Relaxed structures from a DFT study of these cases:
- a (110) superlattice of perovskite SrTiO3 and BaTiO3; 2 and 2 cation planes in turn, stress-free
- perovskite BaTiO3; stress-free

They can include metastable forms, forms that only their symmetry keeps from distorting, and reference structures, such as a clean host or a free molecule. Many lattices were held, and may come from another functional. Learned potentials proposed many of the starting structures, and made any amorphous part.

A crystal, started in the perovskite structure (BaSrTi2O6), relaxed in PBEsol with the lattice free:
{"group": "Pc", "cell": {"a": 3.935, "b": 11.135, "c": 5.589, "beta": 90.13}, "sites": [["Ba", "2a", 0.9937, 0.3741, 0.0068], ["O", "2a", 0.0032, 0.3699, 0.4965], ["O", "2a", 0.0044, 0.1198, 0.9937], ["O", "2a", 0.5003, 0.4983, 0.744], ["O", "2a", 0.5021, 0.2472, 0.7423], ["O", "2a", 0.5023, 0.2449, 0.249], ["O", "2a", 0.5047, 0.0019, 0.7417], ["Sr", "2a", 0.9886, 0.1243, 0.5134], ["Ti", "2a", 0.4853, 0.1218, 0.0163], ["Ti", "2a", 0.4872, 0.3718, 0.5154]]}

A crystal, started in the perovskite structure (BaSrTi2O6), relaxed in r2SCAN+rVV10 with the lattice free:
{"group": "Pc", "cell": {"a": 3.943, "b": 11.164, "c": 5.604, "beta": 90.12}, "sites": [["Ba", "2a", 0.9942, 0.3741, 0.0065], ["O", "2a", 0.0031, 0.3695, 0.4968], ["O", "2a", 0.0043, 0.1194, 0.9946], ["O", "2a", 0.4997, 0.4978, 0.7437], ["O", "2a", 0.5013, 0.247, 0.7417], ["O", "2a", 0.5015, 0.2444, 0.2493], ["O", "2a", 0.5037, 0.0014, 0.7425], ["Sr", "2a", 0.9902, 0.1242, 0.5118], ["Ti", "2a", 0.4859, 0.1215, 0.0164], ["Ti", "2a", 0.4878, 0.3714, 0.5158]]}

A crystal, started in the perovskite structure (BaSrTi2O6), relaxed in LDA with the lattice free:
{"group": "Pc", "cell": {"a": 3.897, "b": 11.025, "c": 5.529, "beta": 90.05}, "sites": [["Ba", "2a", 0.9954, 0.374, 0.0052], ["O", "2a", 0.0001, 0.3698, 0.4981], ["O", "2a", 0.001, 0.1196, 0.9956], ["O", "2a", 0.4989, 0.4991, 0.7468], ["O", "2a", 0.5001, 0.2467, 0.7444], ["O", "2a", 0.5002, 0.2452, 0.2515], ["O", "2a", 0.5019, 0.0018, 0.744], ["Sr", "2a", 0.9919, 0.1241, 0.5102], ["Ti", "2a", 0.4899, 0.1219, 0.0119], ["Ti", "2a", 0.4922, 0.3719, 0.5112]]}
